Crystal record: Ni10Si2SeS3 (Amm2)

Ni10Si2SeS3 was derived from Ni5SiSe2 (I4/mmm; itself a constructed crystal) by replacing 75% of the Se by S in an ordered pattern.

The geometry is from r2SCAN+D3(BJ) (VASP, 450 eV cutoff) under symmetry constraints. Values from rev-vdW-DF2 (VASP) follow a separate relaxation.

Computing times, on virtual CPUs of a shared Intel Xeon server
Method | k-points | One run
r2SCAN+D3(BJ) (VASP) | 6×6×6 | not given
rev-vdW-DF2 (VASP) | 6×6×6 | not given
PBEsol+DMFT (w2dynamics) | 8×8×8 | 18 min on 16 CPUs
One run is the wall time to compute the 16-atom cell from scratch, at fixed geometry with those k-points, plus any analysis of its bands, orbitals and charges, which differs between methods. DMFT's k-points and times are for primitive cells, which can have fewer atoms, and one run covers its bands and all the iterations of its loop.

The properties listed below are for a state with no moment on Ni. The formation energy's elemental references include the S8 molecule. The density of states is a broadened average over interpolated bands, and can be 20% or more from the value at the Fermi level itself.

Property | r2SCAN+D3(BJ) | rev-vdW-DF2
Formation energy (eV/atom) | −0.492 | −0.473
Volume per atom (Å³) | 13.08 | 13.39
Density of states within 0.4 eV of E_F (states/eV per atom) | 0.54 | 0.58

It has no band gap in r2SCAN+D3(BJ), and the states at the Fermi level are mainly Ni d. Dynamical mean-field theory (PBEsol+DMFT in w2dynamics; U = 8.5 eV and J = 0.93 eV on Ni d; a static U of 3 eV on S p and 3 eV on Se p) describes the paramagnet at 600 K. Such results depend on U and J, and some true Mott insulators stay metals. The paramagnet is a Fermi liquid. It has a mass enhancement of 1.3 and no large unscreened d moment.

The crystal is orthorhombic (Amm2). Its primitive cell in POSCAR format:
Ni10Si2SeS3
1.0
-3.5023 3.5023 0
-3.5022 -3.5022 0
-1.7511 -1.7511 8.5281
Si Ni S Se
2 10 3 1
Direct
0 0.4995 0.0011
0.5 0.9995 0.001
0 0.9998 0.0005
0.5 0.499 0.0019
0.7501 0.1497 0.2005
0.2499 0.6499 0.2005
0.7492 0.3495 0.8026
0.2508 0.8479 0.8026
0.7501 0.6499 0.2005
0.2499 0.1497 0.2005
0.7492 0.8479 0.8026
0.2508 0.3495 0.8026
0 0.823 0.3541
0.5 0.323 0.354
0.5 0.6754 0.6492
0 0.187 0.626